Relaxed structures: Sr2Li2HfSe5

In Sr2Li2HfSe5, a fraction x of the Sr atoms was replaced by Ca. Every composition used one cell of 10 atoms with 2 of these sites, and the atoms and the lattice relaxed.

Sr2Li2HfSe5 (C2/m), relaxed in r2SCAN+D3(BJ) (our DFT code):
{"group": "C2/m", "cell": {"a": 13.652, "b": 4.035, "c": 10.097, "beta": 120.64}, "sites": [["Hf", "2a", 0, 0, 0], ["Li", "4i", 0.089, 0.5, 0.3414], ["Se", "2d", 0, 0.5, 0.5], ["Se", "4i", 0.1051, 0.5, 0.9362], ["Se", "4i", 0.1688, 0, 0.2882], ["Sr", "4i", 0.1673, 0, 0.7311]]}

Sr2Li2HfSe5 (C2/m), relaxed in rev-vdW-DF2 (CP2K):
{"group": "C2/m", "cell": {"a": 13.789, "b": 4.07, "c": 10.209, "beta": 121.19}, "sites": [["Hf", "2a", 0, 0, 0], ["Li", "4i", 0.0945, 0.5, 0.3489], ["Se", "2d", 0, 0.5, 0.5], ["Se", "4i", 0.1045, 0.5, 0.9363], ["Se", "4i", 0.1706, 0, 0.2889], ["Sr", "4i", 0.167, 0, 0.7329]]}

SrCaLi2HfSe5 (Cm), relaxed in PBEsol (our DFT code) (doubtful: two programs disagree under PBEsol):
{"group": "Cm", "cell": {"a": 13.408, "b": 3.941, "c": 10.116, "beta": 121.62}, "sites": [["Ca", "2a", 0.1619, 0, 0.731], ["Hf", "2a", 0.495, 0.5, 0.9929], ["Li", "2a", 0.1367, 0.5, 0.4071], ["Li", "2a", 0.4002, 0, 0.6472], ["Se", "2a", 0.0018, 0.5, 0.5041], ["Se", "2a", 0.1005, 0.5, 0.9258], ["Se", "2a", 0.168, 0, 0.2809], ["Se", "2a", 0.3146, 0.5, 0.7018], ["Se", "2a", 0.3846, 0, 0.0496], ["Sr", "2a", 0.3368, 0.5, 0.2596]]}

SrCaLi2HfSe5 (Cm), relaxed in r2SCAN (our DFT code) (doubtful: two programs disagree under PBEsol):
{"group": "Cm", "cell": {"a": 13.543, "b": 3.982, "c": 10.228, "beta": 121.33}, "sites": [["Ca", "2a", 0.3374, 0.5, 0.2709], ["Hf", "2a", 0.006, 0, 0.0072], ["Li", "2a", 0.0959, 0.5, 0.3487], ["Li", "2a", 0.3621, 0, 0.5911], ["Se", "2a", 0.1167, 0.5, 0.9526], ["Se", "2a", 0.1832, 0, 0.298], ["Se", "2a", 0.3355, 0.5, 0.7218], ["Se", "2a", 0.401, 0, 0.0737], ["Se", "2a", 0.4981, 0, 0.4961], ["Sr", "2a", 0.164, 0, 0.7399]]}

SrCaLi2HfSe5 (Cm), relaxed in BEEF-vdW (VASP):
{"group": "Cm", "cell": {"a": 13.628, "b": 4.018, "c": 10.301, "beta": 121.09}, "sites": [["Ca", "2a", 0.3371, 0.5, 0.2728], ["Hf", "2a", 0.0063, 0, 0.0073], ["Li", "2a", 0.0945, 0.5, 0.3466], ["Li", "2a", 0.36, 0, 0.5882], ["Se", "2a", 0.1182, 0.5, 0.955], ["Se", "2a", 0.1817, 0, 0.2996], ["Se", "2a", 0.3382, 0.5, 0.7219], ["Se", "2a", 0.4011, 0, 0.073], ["Se", "2a", 0.4984, 0, 0.4965], ["Sr", "2a", 0.1645, 0, 0.739]]}

SrCaLi2HfSe5 (Cm), relaxed in r2SCAN+D3(BJ) (our DFT code):
{"group": "Cm", "cell": {"a": 13.419, "b": 3.958, "c": 10.133, "beta": 121.2}, "sites": [["Ca", "2a", 0.1619, 0, 0.7292], ["Hf", "2a", 0.4942, 0.5, 0.9928], ["Li", "2a", 0.1388, 0.5, 0.4104], ["Li", "2a", 0.4033, 0, 0.6501], ["Se", "2a", 0.0016, 0.5, 0.5035], ["Se", "2a", 0.1002, 0.5, 0.9257], ["Se", "2a", 0.1647, 0, 0.2799], ["Se", "2a", 0.3165, 0.5, 0.7006], ["Se", "2a", 0.3826, 0, 0.0475], ["Sr", "2a", 0.3363, 0.5, 0.2603]]}

SrCaLi2HfSe5 (Cm), relaxed in rev-vdW-DF2 (CP2K):
{"group": "Cm", "cell": {"a": 13.551, "b": 3.994, "c": 10.235, "beta": 121.52}, "sites": [["Ca", "2a", 0.3371, 0.5, 0.2694], ["Hf", "2a", 0.0051, 0, 0.0067], ["Li", "2a", 0.0991, 0.5, 0.3531], ["Li", "2a", 0.3644, 0, 0.5941], ["Se", "2a", 0.1165, 0.5, 0.9517], ["Se", "2a", 0.1835, 0, 0.2981], ["Se", "2a", 0.3338, 0.5, 0.7193], ["Se", "2a", 0.3992, 0, 0.0728], ["Se", "2a", 0.4978, 0, 0.4956], ["Sr", "2a", 0.1633, 0, 0.7392]]}

Ca2Li2HfSe5 (C2/m), relaxed in PBEsol (our DFT code) (doubtful: two programs disagree under PBEsol):
{"group": "C2/m", "cell": {"a": 13.375, "b": 3.884, "c": 10.016, "beta": 122.51}, "sites": [["Ca", "4i", 0.1617, 0, 0.7362], ["Hf", "2a", 0, 0, 0], ["Li", "4i", 0.1253, 0.5, 0.3897], ["Se", "2d", 0, 0.5, 0.5], ["Se", "4i", 0.107, 0.5, 0.9339], ["Se", "4i", 0.1843, 0, 0.2924]]}

Ca2Li2HfSe5 (C2/m), relaxed in r2SCAN (our DFT code) (doubtful: two programs disagree under PBEsol):
{"group": "C2/m", "cell": {"a": 13.498, "b": 3.923, "c": 10.126, "beta": 122.26}, "sites": [["Ca", "4i", 0.1622, 0, 0.7356], ["Hf", "2a", 0, 0, 0], ["Li", "4i", 0.1266, 0.5, 0.3923], ["Se", "2d", 0, 0.5, 0.5], ["Se", "4i", 0.1068, 0.5, 0.9352], ["Se", "4i", 0.182, 0, 0.2911]]}

Ca2Li2HfSe5 (C2/m), relaxed in r2SCAN+D3(BJ) (our DFT code):
{"group": "C2/m", "cell": {"a": 13.365, "b": 3.897, "c": 10.031, "beta": 122.09}, "sites": [["Ca", "4i", 0.1613, 0, 0.736], ["Hf", "2a", 0, 0, 0], ["Li", "4i", 0.1304, 0.5, 0.3981], ["Se", "2d", 0, 0.5, 0.5], ["Se", "4i", 0.1082, 0.5, 0.9354], ["Se", "4i", 0.1821, 0, 0.2925]]}

Ca2Li2HfSe5 (C2/m), relaxed in rev-vdW-DF2 (CP2K):
{"group": "C2/m", "cell": {"a": 13.516, "b": 3.934, "c": 10.137, "beta": 122.41}, "sites": [["Ca", "4i", 0.1627, 0, 0.7353], ["Hf", "2a", 0, 0, 0], ["Li", "4i", 0.1216, 0.5, 0.3851], ["Se", "2d", 0, 0.5, 0.5], ["Se", "4i", 0.1078, 0.5, 0.9352], ["Se", "4i", 0.1825, 0, 0.2919]]}
